Relaxed structures: VPd5

Films of VPd5 with (010) faces were cut to different thicknesses. Each has the bulk's composition, and bare surfaces. The in-plane lattice was held at the bulk's, and all atoms relaxed.

The (010) surface of VPd5 (Cmmm), 5.7 Å film, spin-polarized, relaxed in r2SCAN:
6
Lattice="3.8918 0 0 0 3.8804 0 0 0 16.7234" pbc="T T F"
Pd 0 0 6.5
Pd 1.946 1.94 6.498
Pd 1.946 0 8.362
V 0 1.94 8.362
Pd 0 0 10.224
Pd 1.946 1.94 10.226

The (010) surface of VPd5 (Cmmm), 5.7 Å film, spin-polarized, relaxed in PBEsol:
6
Lattice="3.879 0 0 0 3.8499 0 0 0 16.7234" pbc="T T F"
Pd 0 0 6.56
Pd 1.939 1.925 6.552
Pd 1.939 0 8.362
V 0 1.925 8.362
Pd 0 0 10.163
Pd 1.939 1.925 10.171

The (010) surface of VPd5 (Cmmm), 11.4 Å film, spin-polarized, relaxed in r2SCAN:
12
Lattice="3.8918 0 0 0 3.8804 0 0 0 22.4345" pbc="T T F"
Pd 0 0 6.442
Pd 1.946 1.94 6.449
Pd 1.946 0 8.311
V 0 1.94 8.262
Pd 0 0 10.185
Pd 1.946 1.94 10.219
Pd 1.946 0 12.216
Pd 0 1.94 12.25
Pd 1.946 1.94 14.123
V 0 0 14.172
Pd 1.946 0 15.985
Pd 0 1.94 15.993

The (010) surface of VPd5 (Cmmm), 11.4 Å film, spin-polarized, relaxed in PBEsol:
12
Lattice="3.879 0 0 0 3.8499 0 0 0 22.4345" pbc="T T F"
Pd 0 0 6.561
Pd 1.939 1.925 6.561
V 0 1.925 8.333
Pd 1.939 0 8.37
Pd 0 0 10.192
Pd 1.939 1.925 10.226
Pd 1.939 0 12.209
Pd 0 1.925 12.243
V 0 0 14.102
Pd 1.939 1.925 14.064
Pd 1.939 0 15.874
Pd 0 1.925 15.873

The (010) surface of VPd5 (Cmmm), 17.1 Å film, spin-polarized, relaxed in r2SCAN:
18
Lattice="3.8918 0 0 0 3.8804 0 0 0 28.1456" pbc="T T F"
Pd 0 0 6.387
Pd 1.946 1.94 6.39
V 0 1.94 8.205
Pd 1.946 0 8.257
Pd 0 0 10.135
Pd 1.946 1.94 10.164
Pd 1.946 0 12.167
Pd 0 1.94 12.199
V 0 0 14.073
Pd 1.946 1.94 14.073
Pd 0 1.94 15.947
Pd 1.946 0 15.979
Pd 0 0 18.011
Pd 1.946 1.94 17.982
Pd 1.946 0 19.889
V 0 1.94 19.941
Pd 0 0 21.759
Pd 1.946 1.94 21.755

The (010) surface of VPd5 (Cmmm), 17.1 Å film, spin-polarized, relaxed in PBEsol:
18
Lattice="3.879 0 0 0 3.8499 0 0 0 28.1456" pbc="T T F"
Pd 0 0 6.562
Pd 1.939 1.925 6.56
V 0 1.925 8.334
Pd 1.939 0 8.368
Pd 0 0 10.189
Pd 1.939 1.925 10.227
Pd 1.939 0 12.212
Pd 0 1.925 12.246
V 0 0 14.073
Pd 1.939 1.925 14.073
Pd 1.939 0 15.933
Pd 0 1.925 15.9
Pd 1.939 1.925 17.919
Pd 0 0 17.957
Pd 1.939 0 19.777
V 0 1.925 19.811
Pd 0 0 21.584
Pd 1.939 1.925 21.586

The (010) surface of VPd5 (Cmmm), 22.8 Å film, spin-polarized, relaxed in r2SCAN:
24
Lattice="3.8918 0 0 0 3.8804 0 0 0 33.8567" pbc="T T F"
Pd 0 0 6.33
Pd 1.946 1.94 6.334
V 0 1.94 8.149
Pd 1.946 0 8.2
Pd 0 0 10.079
Pd 1.946 1.94 10.107
Pd 1.946 0 12.109
Pd 0 1.94 12.143
V 0 0 14.018
Pd 1.946 1.94 14.019
Pd 1.946 0 15.924
Pd 0 1.94 15.895
Pd 1.946 1.94 17.932
Pd 0 0 17.962
Pd 1.946 0 19.838
V 0 1.94 19.839
Pd 0 0 21.713
Pd 1.946 1.94 21.747
Pd 1.946 0 23.749
Pd 0 1.94 23.778
V 0 0 25.707
Pd 1.946 1.94 25.657
Pd 1.946 0 27.523
Pd 0 1.94 27.527

The (010) surface of VPd5 (Cmmm), 22.8 Å film, spin-polarized, relaxed in PBEsol:
24
Lattice="3.879 0 0 0 3.8499 0 0 0 33.8567" pbc="T T F"
Pd 0 0 6.56
Pd 1.939 1.925 6.557
V 0 1.925 8.335
Pd 1.939 0 8.366
Pd 0 0 10.187
Pd 1.939 1.925 10.226
Pd 1.939 0 12.212
Pd 0 1.925 12.244
V 0 0 14.074
Pd 1.939 1.925 14.071
Pd 1.939 0 15.933
Pd 0 1.925 15.898
Pd 1.939 1.925 17.923
Pd 0 0 17.959
Pd 1.939 0 19.785
V 0 1.925 19.783
Pd 0 0 21.613
Pd 1.939 1.925 21.645
Pd 1.939 0 23.631
Pd 0 1.925 23.67
V 0 0 25.522
Pd 1.939 1.925 25.49
Pd 1.939 0 27.299
Pd 0 1.925 27.297
